Relaxed structures from a DFT study of the ligand transfer F* + BCl3 → Cl* + BFCl2, which hands Cl to a top Ga atom (originally bonded to 5 F) on GaF3(01-12) at its fivefold site

They can include metastable forms and reference structures, such as a clean host or a free molecule. Learned potentials proposed many of the starting structures, and made any amorphous part.

A slab (144 F and 48 Ga atoms), relaxed in r2SCAN+rVV10 with the first 56 atoms held:
192
Lattice="14.2072 0 0 0.9766 14.1736 0 0 0 27.5" pbc="T T F"
F 6.819 0.623 6
F 13.922 0.623 6
F 3.511 4.167 6.001
F 10.614 4.166 6
F 7.306 7.71 6
F 14.411 7.71 6
F 3.999 11.253 6
F 11.103 11.253 6
F 2.131 0.551 7.268
F 9.235 0.551 7.268
F 4.355 1.89 7.332
F 11.459 1.89 7.331
F 5.927 4.095 7.269
F 13.031 4.095 7.268
F 1.047 5.433 7.332
F 8.151 5.433 7.331
F 2.62 7.638 7.269
F 9.723 7.638 7.268
F 4.843 8.977 7.332
F 11.947 8.977 7.331
F 6.415 11.182 7.269
F 13.519 11.181 7.269
F 1.536 12.52 7.332
F 8.639 12.52 7.331
Ga 0.254 0.226 7.605
Ga 7.357 0.226 7.605
Ga 4.05 3.77 7.606
Ga 11.153 3.77 7.605
Ga 0.742 7.313 7.606
Ga 7.846 7.313 7.605
Ga 4.538 10.857 7.605
Ga 11.642 10.857 7.605
Ga 3.792 0.278 8.02
Ga 10.896 0.278 8.02
Ga 0.484 3.821 8.02
Ga 7.588 3.821 8.02
Ga 4.28 7.365 8.02
Ga 11.384 7.365 8.02
Ga 0.973 10.908 8.02
Ga 8.076 10.908 8.02
F 7.137 2.047 8.249
F 14.241 2.047 8.249
F 2.252 3.317 8.225
F 9.355 3.317 8.225
F 3.829 5.591 8.25
F 10.933 5.591 8.249
F 6.048 6.86 8.226
F 13.151 6.86 8.225
F 7.626 9.134 8.249
F 14.729 9.134 8.25
F 2.74 10.403 8.225
F 9.844 10.403 8.225
F 4.318 12.678 8.249
F 11.421 12.678 8.249
F 6.536 13.947 8.225
F 13.639 13.947 8.225
F 4.571 3.447 9.466
F 11.674 3.447 9.466
F 1.263 6.991 9.466
F 8.367 6.99 9.466
F 5.059 10.534 9.466
F 12.163 10.534 9.466
F 1.751 14.077 9.466
F 8.855 14.077 9.466
F 3.422 0.876 9.712
F 10.526 0.877 9.711
F 7.218 4.42 9.711
F 14.321 4.42 9.711
F 3.91 7.963 9.712
F 11.014 7.963 9.711
F 7.706 11.507 9.712
F 14.81 11.507 9.712
F 5.771 0.884 10.862
F 12.875 0.884 10.862
F 1.016 2.24 10.876
F 8.12 2.24 10.876
F 2.463 4.427 10.863
F 9.567 4.427 10.863
F 4.812 5.783 10.876
F 11.916 5.783 10.876
F 6.259 7.971 10.863
F 13.363 7.971 10.863
F 1.505 9.327 10.876
F 8.608 9.327 10.876
F 2.952 11.514 10.863
F 10.055 11.514 10.862
F 5.301 12.87 10.876
F 12.404 12.87 10.876
Ga 0.471 0.464 11.22
Ga 7.575 0.464 11.22
Ga 4.267 4.008 11.221
Ga 11.371 4.008 11.22
Ga 0.96 7.551 11.221
Ga 8.063 7.551 11.22
Ga 4.756 11.095 11.221
Ga 11.859 11.094 11.22
Ga 4.028 0.47 11.482
Ga 11.132 0.47 11.482
Ga 0.721 4.013 11.482
Ga 7.824 4.013 11.482
Ga 4.517 7.556 11.482
Ga 11.621 7.556 11.482
Ga 1.209 11.1 11.482
Ga 8.313 11.1 11.482
F 2.219 0.048 11.826
F 9.323 0.048 11.826
F 3.734 2.298 11.84
F 10.838 2.298 11.84
F 6.016 3.591 11.826
F 13.119 3.591 11.826
F 0.426 5.841 11.84
F 7.53 5.841 11.84
F 2.708 7.135 11.827
F 9.812 7.135 11.826
F 4.222 9.385 11.84
F 11.326 9.385 11.84
F 6.504 10.678 11.826
F 13.608 10.678 11.826
F 0.915 12.928 11.84
F 8.018 12.928 11.84
F 0.106 1.098 12.99
F 7.21 1.098 12.99
F 3.902 4.641 12.991
F 11.006 4.641 12.99
F 0.595 8.185 12.991
F 7.699 8.185 12.99
F 4.391 11.728 12.99
F 11.495 11.728 12.99
F 4.567 0.128 13.236
F 11.671 0.128 13.236
F 1.26 3.671 13.236
F 8.364 3.671 13.236
F 5.056 7.214 13.236
F 12.16 7.214 13.236
F 1.748 10.758 13.236
F 8.852 10.758 13.236
F 9.584 1.015 14.449
F 13.38 4.558 14.45
F 2.48 1.015 14.45
F 4.858 2.433 14.477
F 11.962 2.433 14.479
F 6.276 4.558 14.45
F 1.551 5.976 14.477
F 8.654 5.976 14.476
F 2.969 8.101 14.452
F 10.072 8.101 14.45
F 5.347 9.52 14.475
F 12.451 9.519 14.474
F 6.765 11.645 14.453
F 13.869 11.645 14.451
F 2.039 13.063 14.475
F 9.143 13.063 14.475
Ga 0.679 0.687 14.681
Ga 7.783 0.687 14.681
Ga 4.475 4.231 14.682
Ga 11.579 4.231 14.681
Ga 1.167 7.774 14.682
Ga 8.271 7.774 14.681
Ga 4.964 11.317 14.681
Ga 12.068 11.316 14.681
Ga 4.281 0.67 15.097
Ga 11.384 0.669 15.097
Ga 0.973 4.213 15.097
Ga 8.077 4.213 15.097
Ga 4.77 7.757 15.098
Ga 11.874 7.757 15.097
Ga 1.463 11.3 15.097
Ga 8.567 11.3 15.098
F 6.137 0.237 15.371
F 13.24 0.237 15.372
F 0.521 2.362 15.435
F 7.625 2.362 15.435
F 2.829 3.78 15.372
F 9.932 3.78 15.372
F 4.318 5.906 15.436
F 11.422 5.905 15.436
F 6.625 7.323 15.371
F 13.729 7.323 15.372
F 1.01 9.449 15.436
F 8.114 9.449 15.436
F 3.318 10.866 15.371
F 10.422 10.865 15.37
F 4.806 12.992 15.435
F 11.909 12.991 15.435
F 3.92 1.237 16.7
F 11.022 1.235 16.7
F 0.612 4.779 16.7
F 7.717 4.78 16.7
F 4.41 8.324 16.701
F 11.513 8.325 16.7
F 1.104 11.867 16.701
F 8.21 11.869 16.701

A slab (1 B, 3 Cl, 144 F and 48 Ga atoms), relaxed in r2SCAN+rVV10 with the first 56 atoms held:
196
Lattice="14.2072 0 0 0.9766 14.1736 0 0 0 27.5" pbc="T T F"
F 6.819 0.623 6
F 13.922 0.623 6
F 3.511 4.167 6.001
F 10.614 4.166 6
F 7.306 7.71 6
F 14.411 7.71 6
F 3.999 11.253 6
F 11.103 11.253 6
F 2.131 0.551 7.268
F 9.235 0.551 7.268
F 4.355 1.89 7.332
F 11.459 1.89 7.331
F 5.927 4.095 7.269
F 13.031 4.095 7.268
F 1.047 5.433 7.332
F 8.151 5.433 7.331
F 2.62 7.638 7.269
F 9.723 7.638 7.268
F 4.843 8.977 7.332
F 11.947 8.977 7.331
F 6.415 11.182 7.269
F 13.519 11.181 7.269
F 1.536 12.52 7.332
F 8.639 12.52 7.331
Ga 0.254 0.226 7.605
Ga 7.357 0.226 7.605
Ga 4.05 3.77 7.606
Ga 11.153 3.77 7.605
Ga 0.742 7.313 7.606
Ga 7.846 7.313 7.605
Ga 4.538 10.857 7.605
Ga 11.642 10.857 7.605
Ga 3.792 0.278 8.02
Ga 10.896 0.278 8.02
Ga 0.484 3.821 8.02
Ga 7.588 3.821 8.02
Ga 4.28 7.365 8.02
Ga 11.384 7.365 8.02
Ga 0.973 10.908 8.02
Ga 8.076 10.908 8.02
F 7.137 2.047 8.249
F 14.241 2.047 8.249
F 2.252 3.317 8.225
F 9.355 3.317 8.225
F 3.829 5.591 8.25
F 10.933 5.591 8.249
F 6.048 6.86 8.226
F 13.151 6.86 8.225
F 7.626 9.134 8.249
F 14.729 9.134 8.25
F 2.74 10.403 8.225
F 9.844 10.403 8.225
F 4.318 12.678 8.249
F 11.421 12.678 8.249
F 6.536 13.947 8.225
F 13.639 13.947 8.225
F 4.577 3.44 9.461
F 11.676 3.446 9.467
F 1.228 7.02 9.513
F 8.371 6.99 9.461
F 5.06 10.536 9.466
F 12.161 10.539 9.467
F 1.751 14.069 9.461
F 8.856 14.08 9.466
F 3.417 0.879 9.71
F 10.522 0.881 9.71
F 7.221 4.421 9.712
F 14.295 4.434 9.695
F 3.914 7.963 9.71
F 11.031 7.974 9.71
F 7.703 11.512 9.709
F 14.808 11.494 9.716
F 1.008 2.23 10.836
F 2.466 4.415 10.838
F 6.261 7.973 10.847
F 5.769 0.889 10.859
F 12.872 0.89 10.861
F 8.121 2.245 10.875
F 9.573 4.432 10.872
F 4.831 5.772 10.869
F 11.917 5.785 10.869
F 13.379 7.98 10.946
F 1.501 9.315 10.942
F 8.605 9.334 10.87
F 2.947 11.515 10.857
F 10.049 11.526 10.858
F 5.295 12.874 10.875
F 12.4 12.878 10.873
Ga 0.467 0.459 11.211
Ga 7.573 0.469 11.218
Ga 4.272 4.008 11.211
Ga 11.377 4.013 11.22
Ga 8.061 7.556 11.212
Ga 4.748 11.093 11.22
Ga 11.853 11.101 11.221
Ga 0.97 7.542 11.327
Ga 0.718 4.003 11.428
Ga 4.027 0.471 11.477
Ga 11.129 0.475 11.479
Ga 7.826 4.018 11.482
Ga 4.524 7.552 11.477
Ga 11.617 7.565 11.479
Ga 1.204 11.097 11.487
Ga 8.309 11.106 11.479
F 2.215 0.058 11.829
F 9.321 0.059 11.832
F 3.734 2.301 11.836
F 10.839 2.304 11.839
F 6.017 3.589 11.829
F 13.125 3.589 11.833
F 7.529 5.844 11.839
F 2.74 7.083 11.816
F 9.805 7.132 11.806
F 4.224 9.381 11.836
F 11.308 9.397 11.834
F 6.5 10.687 11.825
F 13.597 10.691 11.836
F 0.907 12.934 11.833
F 8.014 12.936 11.838
F 0.426 5.799 11.858
F 0.106 1.109 12.986
F 7.206 1.109 12.987
F 3.88 4.631 12.987
F 11.047 4.642 13.002
F 7.688 8.193 12.977
F 4.389 11.74 12.986
F 11.478 11.752 12.984
F 0.713 8.065 13.136
F 4.565 0.143 13.237
F 11.672 0.141 13.238
F 1.255 3.577 13.176
F 8.384 3.681 13.234
F 5.079 7.196 13.223
F 12.123 7.209 13.223
F 1.759 10.793 13.231
F 8.839 10.768 13.237
F 2.479 1.049 14.447
F 6.291 4.58 14.395
F 1.498 5.864 14.446
F 2.999 8.071 14.447
F 10.054 8.141 14.384
F 5.35 9.529 14.422
F 13.857 11.7 14.436
F 2.06 13.074 14.448
F 9.582 1.03 14.467
F 4.865 2.449 14.486
F 11.959 2.453 14.458
F 8.669 5.987 14.491
F 12.434 9.548 14.462
F 6.755 11.657 14.475
F 9.135 13.077 14.463
Ga 0.689 0.68 14.665
Ga 7.778 0.696 14.676
Ga 4.502 4.247 14.665
Ga 11.552 4.236 14.71
F 13.402 4.532 14.673
Ga 8.271 7.791 14.667
Ga 4.953 11.316 14.677
Ga 12.065 11.342 14.67
Ga 1.028 4.148 14.971
Ga 1.222 7.714 14.958
Ga 4.284 0.671 15.096
Ga 11.386 0.683 15.091
Ga 8.07 4.227 15.089
Ga 4.779 7.773 15.075
Ga 11.839 7.786 15.069
Ga 1.452 11.313 15.085
Ga 8.564 11.311 15.1
F 6.633 7.319 15.346
F 13.637 7.293 15.295
F 6.133 0.245 15.377
F 13.256 0.274 15.371
F 7.609 2.373 15.421
F 2.837 3.779 15.371
F 9.913 3.768 15.396
F 4.338 5.901 15.442
F 11.357 5.918 15.405
F 0.947 9.519 15.384
F 8.111 9.461 15.439
F 3.315 10.865 15.376
F 10.419 10.895 15.368
F 4.788 13.003 15.423
F 11.904 13.019 15.44
F 0.55 2.382 15.45
F 3.908 1.252 16.692
F 11.073 1.277 16.696
F 7.655 4.771 16.687
F 11.405 8.348 16.658
F 4.532 8.385 16.685
F 1.118 11.948 16.672
F 8.226 11.9 16.701
F 0.796 4.621 16.809
Cl 1.787 7.182 17.141
B 0.737 5.634 17.9
Cl 13.253 6.092 18.167
Cl 1.7 5.061 19.268

A slab (1 B, 3 Cl, 144 F and 48 Ga atoms), relaxed in r2SCAN+rVV10 with the first 56 atoms held:
196
Lattice="14.2072 0 0 0.9766 14.1736 0 0 0 27.5" pbc="T T F"
F 6.819 0.623 6
F 13.922 0.623 6
F 3.511 4.167 6.001
F 10.614 4.166 6
F 7.306 7.71 6
F 14.411 7.71 6
F 3.999 11.253 6
F 11.103 11.253 6
F 2.131 0.551 7.268
F 9.235 0.551 7.268
F 4.355 1.89 7.332
F 11.459 1.89 7.331
F 5.927 4.095 7.269
F 13.031 4.095 7.268
F 1.047 5.433 7.332
F 8.151 5.433 7.331
F 2.62 7.638 7.269
F 9.723 7.638 7.268
F 4.843 8.977 7.332
F 11.947 8.977 7.331
F 6.415 11.182 7.269
F 13.519 11.181 7.269
F 1.536 12.52 7.332
F 8.639 12.52 7.331
Ga 0.254 0.226 7.605
Ga 7.357 0.226 7.605
Ga 4.05 3.77 7.606
Ga 11.153 3.77 7.605
Ga 0.742 7.313 7.606
Ga 7.846 7.313 7.605
Ga 4.538 10.857 7.605
Ga 11.642 10.857 7.605
Ga 3.792 0.278 8.02
Ga 10.896 0.278 8.02
Ga 0.484 3.821 8.02
Ga 7.588 3.821 8.02
Ga 4.28 7.365 8.02
Ga 11.384 7.365 8.02
Ga 0.973 10.908 8.02
Ga 8.076 10.908 8.02
F 7.137 2.047 8.249
F 14.241 2.047 8.249
F 2.252 3.317 8.225
F 9.355 3.317 8.225
F 3.829 5.591 8.25
F 10.933 5.591 8.249
F 6.048 6.86 8.226
F 13.151 6.86 8.225
F 7.626 9.134 8.249
F 14.729 9.134 8.25
F 2.74 10.403 8.225
F 9.844 10.403 8.225
F 4.318 12.678 8.249
F 11.421 12.678 8.249
F 6.536 13.947 8.225
F 13.639 13.947 8.225
F 11.671 3.43 9.459
F 4.572 3.455 9.47
F 1.247 7.005 9.489
F 8.356 6.989 9.466
F 5.076 10.532 9.459
F 12.131 10.557 9.507
F 1.756 14.086 9.462
F 8.853 14.079 9.469
F 3.424 0.885 9.709
F 10.523 0.854 9.719
F 7.213 4.422 9.71
F 14.322 4.422 9.711
F 3.928 7.961 9.717
F 10.975 8.001 9.679
F 7.732 11.511 9.716
F 14.797 11.52 9.697
F 11.892 5.767 10.812
F 2.966 11.53 10.809
F 5.772 0.893 10.866
F 12.866 0.888 10.857
F 8.117 2.241 10.876
F 1.018 2.252 10.871
F 2.467 4.436 10.867
F 9.562 4.423 10.862
F 4.832 5.789 10.895
F 6.262 7.986 10.901
F 13.364 7.961 10.894
F 1.518 9.32 10.873
F 8.604 9.325 10.882
F 10.073 11.518 10.948
F 5.308 12.882 10.866
F 12.399 12.85 10.943
Ga 0.467 0.475 11.214
Ga 7.573 0.464 11.224
Ga 4.267 4.017 11.225
Ga 11.367 3.992 11.208
Ga 8.056 7.551 11.222
Ga 4.757 11.103 11.206
Ga 0.973 7.555 11.273
Ga 11.873 11.076 11.316
Ga 11.598 7.544 11.388
Ga 1.222 11.109 11.44
Ga 4.027 0.477 11.48
Ga 11.131 0.457 11.493
Ga 0.722 4.019 11.484
Ga 7.818 4.013 11.477
Ga 4.516 7.563 11.5
Ga 8.316 11.103 11.492
F 2.218 0.063 11.824
F 9.316 0.053 11.841
F 3.734 2.307 11.841
F 10.832 2.29 11.837
F 6.014 3.593 11.836
F 13.115 3.596 11.821
F 0.415 5.834 11.85
F 7.52 5.842 11.843
F 2.73 7.107 11.83
F 9.796 7.122 11.799
F 11.314 9.341 11.848
F 4.221 9.396 11.84
F 13.642 10.633 11.814
F 6.506 10.679 11.819
F 0.907 12.94 11.805
F 8.009 12.932 11.848
F 0.099 1.137 12.974
F 7.211 1.106 12.995
F 3.906 4.649 13.003
F 10.999 4.616 12.987
F 7.766 8.181 13.023
F 4.42 11.745 12.973
F 11.994 7.079 13.137
F 0.695 8.123 13.055
F 11.588 11.583 13.135
F 4.567 0.147 13.238
F 11.668 0.114 13.243
F 1.266 3.701 13.246
F 8.357 3.673 13.236
F 8.842 10.743 13.246
F 1.841 10.826 13.151
F 5.036 7.244 13.272
F 2.086 13.128 14.328
F 13.364 4.527 14.441
F 8.657 5.986 14.442
F 13.893 11.711 14.365
F 9.585 1.014 14.48
F 2.491 1.07 14.464
F 11.97 2.386 14.451
F 4.863 2.45 14.493
F 6.274 4.573 14.483
F 12.372 9.357 14.451
F 5.368 9.519 14.515
F 6.775 11.664 14.451
F 9.142 13.063 14.481
F 1.609 5.99 14.585
F 2.955 8.145 14.57
Ga 0.686 0.721 14.66
Ga 7.785 0.688 14.682
Ga 4.464 4.243 14.697
Ga 11.581 4.166 14.663
Ga 8.221 7.754 14.736
Ga 4.978 11.326 14.666
Ga 11.884 7.612 14.926
Ga 1.16 7.796 14.873
F 10.078 8.055 14.911
Ga 12.173 11.213 14.91
F 13.639 7.1 15.028
Ga 1.492 11.402 14.978
Ga 11.395 0.623 15.104
Ga 4.282 0.681 15.1
Ga 0.977 4.237 15.109
Ga 8.077 4.208 15.085
Ga 4.746 7.774 15.144
Ga 8.579 11.304 15.092
F 0.881 9.611 15.153
F 3.325 10.867 15.311
F 6.141 0.245 15.376
F 13.269 0.221 15.364
F 0.513 2.382 15.433
F 7.619 2.371 15.439
F 2.826 3.781 15.405
F 9.935 3.759 15.358
F 6.599 7.287 15.424
F 8.063 9.447 15.429
F 10.399 10.811 15.375
F 4.802 13.005 15.42
F 4.314 5.911 15.468
F 11.399 5.861 15.462
F 11.899 12.985 15.459
F 1.303 12.033 16.594
F 3.94 1.231 16.714
F 11.073 1.253 16.696
F 0.537 4.759 16.713
F 7.8 4.819 16.691
F 8.214 11.838 16.708
F 12.109 8.065 16.832
F 4.441 8.324 16.768
Cl 12.948 10.616 17.13
Cl 0.62 8.018 17.389
B 13.088 8.754 17.652
Cl 12.675 8.626 19.363

A slab (1 Cl, 143 F and 48 Ga atoms), relaxed in r2SCAN+rVV10 with the first 56 atoms held:
192
Lattice="14.2072 0 0 0.9766 14.1736 0 0 0 27.5" pbc="T T F"
F 6.819 0.623 6
F 13.922 0.623 6
F 3.511 4.167 6.001
F 10.614 4.166 6
F 7.306 7.71 6
F 14.411 7.71 6
F 3.999 11.253 6
F 11.103 11.253 6
F 2.131 0.551 7.268
F 9.235 0.551 7.268
F 4.355 1.89 7.332
F 11.459 1.89 7.331
F 5.927 4.095 7.269
F 13.031 4.095 7.268
F 1.047 5.433 7.332
F 8.151 5.433 7.331
F 2.62 7.638 7.269
F 9.723 7.638 7.268
F 4.843 8.977 7.332
F 11.947 8.977 7.331
F 6.415 11.182 7.269
F 13.519 11.181 7.269
F 1.536 12.52 7.332
F 8.639 12.52 7.331
Ga 0.254 0.226 7.605
Ga 7.357 0.226 7.605
Ga 4.05 3.77 7.606
Ga 11.153 3.77 7.605
Ga 0.742 7.313 7.606
Ga 7.846 7.313 7.605
Ga 4.538 10.857 7.605
Ga 11.642 10.857 7.605
Ga 3.792 0.278 8.02
Ga 10.896 0.278 8.02
Ga 0.484 3.821 8.02
Ga 7.588 3.821 8.02
Ga 4.28 7.365 8.02
Ga 11.384 7.365 8.02
Ga 0.973 10.908 8.02
Ga 8.076 10.908 8.02
F 7.137 2.047 8.249
F 14.241 2.047 8.249
F 2.252 3.317 8.225
F 9.355 3.317 8.225
F 3.829 5.591 8.25
F 10.933 5.591 8.249
F 6.048 6.86 8.226
F 13.151 6.86 8.225
F 7.626 9.134 8.249
F 14.729 9.134 8.25
F 2.74 10.403 8.225
F 9.844 10.403 8.225
F 4.318 12.678 8.249
F 11.421 12.678 8.249
F 6.536 13.947 8.225
F 13.639 13.947 8.225
F 4.571 3.447 9.466
F 11.675 3.447 9.465
F 1.264 6.99 9.465
F 8.367 6.991 9.466
F 5.06 10.534 9.466
F 12.163 10.534 9.466
F 1.753 14.077 9.465
F 8.855 14.078 9.466
F 3.423 0.877 9.711
F 10.524 0.877 9.711
F 7.218 4.42 9.711
F 14.328 4.413 9.716
F 3.909 7.965 9.711
F 11.012 7.966 9.71
F 7.706 11.507 9.712
F 14.809 11.507 9.711
F 5.772 0.885 10.862
F 12.875 0.884 10.859
F 1.019 2.241 10.883
F 8.121 2.241 10.876
F 2.464 4.427 10.869
F 9.568 4.428 10.862
F 4.812 5.784 10.872
F 11.915 5.785 10.873
F 6.258 7.972 10.86
F 13.362 7.973 10.86
F 1.504 9.327 10.873
F 8.608 9.328 10.876
F 2.952 11.514 10.863
F 10.055 11.515 10.862
F 5.301 12.87 10.875
F 12.404 12.871 10.875
Ga 0.472 0.465 11.218
Ga 7.575 0.465 11.221
Ga 4.268 4.008 11.219
Ga 11.372 4.009 11.219
Ga 0.959 7.552 11.218
Ga 8.062 7.552 11.219
Ga 4.756 11.095 11.22
Ga 11.859 11.096 11.219
Ga 4.029 0.47 11.481
Ga 11.133 0.471 11.48
Ga 0.723 4.013 11.497
Ga 7.826 4.014 11.482
Ga 4.516 7.556 11.48
Ga 11.619 7.558 11.478
Ga 1.209 11.099 11.481
Ga 8.313 11.101 11.482
F 2.221 0.047 11.825
F 9.324 0.049 11.826
F 3.737 2.298 11.841
F 10.838 2.299 11.839
F 6.017 3.593 11.827
F 13.118 3.591 11.828
F 0.423 5.845 11.839
F 7.529 5.842 11.839
F 2.707 7.136 11.826
F 9.81 7.136 11.824
F 4.223 9.385 11.84
F 11.325 9.386 11.839
F 6.504 10.679 11.827
F 13.607 10.68 11.827
F 0.915 12.928 11.838
F 8.019 12.929 11.84
F 0.103 1.095 12.986
F 7.212 1.1 12.991
F 3.909 4.646 12.988
F 11.006 4.641 12.989
F 0.596 8.19 12.988
F 7.694 8.187 12.988
F 4.391 11.729 12.99
F 11.494 11.731 12.989
F 4.572 0.126 13.234
F 11.671 0.129 13.235
F 8.364 3.673 13.237
F 5.055 7.213 13.235
F 12.157 7.216 13.231
F 1.747 10.754 13.236
F 8.853 10.76 13.237
F 1.251 3.685 13.255
F 2.483 1.008 14.442
F 13.383 4.562 14.446
F 10.068 8.109 14.437
F 9.585 1.018 14.452
F 4.866 2.432 14.472
F 11.967 2.434 14.478
F 6.28 4.561 14.461
F 1.541 5.978 14.478
F 8.657 5.98 14.468
F 2.968 8.101 14.451
F 5.347 9.519 14.473
F 12.445 9.524 14.477
F 6.766 11.645 14.45
F 13.868 11.643 14.455
F 2.043 13.058 14.466
F 9.142 13.066 14.478
Ga 0.681 0.68 14.672
Ga 7.784 0.691 14.682
Ga 4.478 4.229 14.676
Ga 11.581 4.231 14.679
Ga 1.166 7.779 14.679
Ga 8.268 7.776 14.679
Ga 4.965 11.317 14.68
Ga 12.065 11.321 14.68
Ga 4.282 0.67 15.094
Ga 11.388 0.671 15.096
Ga 0.964 4.224 15.148
Ga 8.084 4.218 15.098
Ga 4.769 7.755 15.095
Ga 11.863 7.761 15.09
Ga 1.464 11.3 15.097
Ga 8.566 11.302 15.098
F 6.138 0.241 15.375
F 13.241 0.229 15.365
F 0.519 2.352 15.424
F 7.628 2.367 15.437
F 2.831 3.768 15.355
F 9.937 3.78 15.374
F 4.312 5.904 15.434
F 11.419 5.907 15.428
F 6.623 7.321 15.369
F 13.719 7.341 15.359
F 8.113 9.45 15.435
F 1.013 9.451 15.441
F 3.319 10.866 15.371
F 10.42 10.869 15.374
F 4.809 12.992 15.435
F 11.908 12.995 15.434
F 3.915 1.238 16.696
F 11.027 1.232 16.701
F 7.744 4.801 16.701
F 4.416 8.327 16.698
F 11.492 8.309 16.698
F 1.112 11.876 16.699
F 8.207 11.868 16.702
Cl 0.554 4.851 17.147
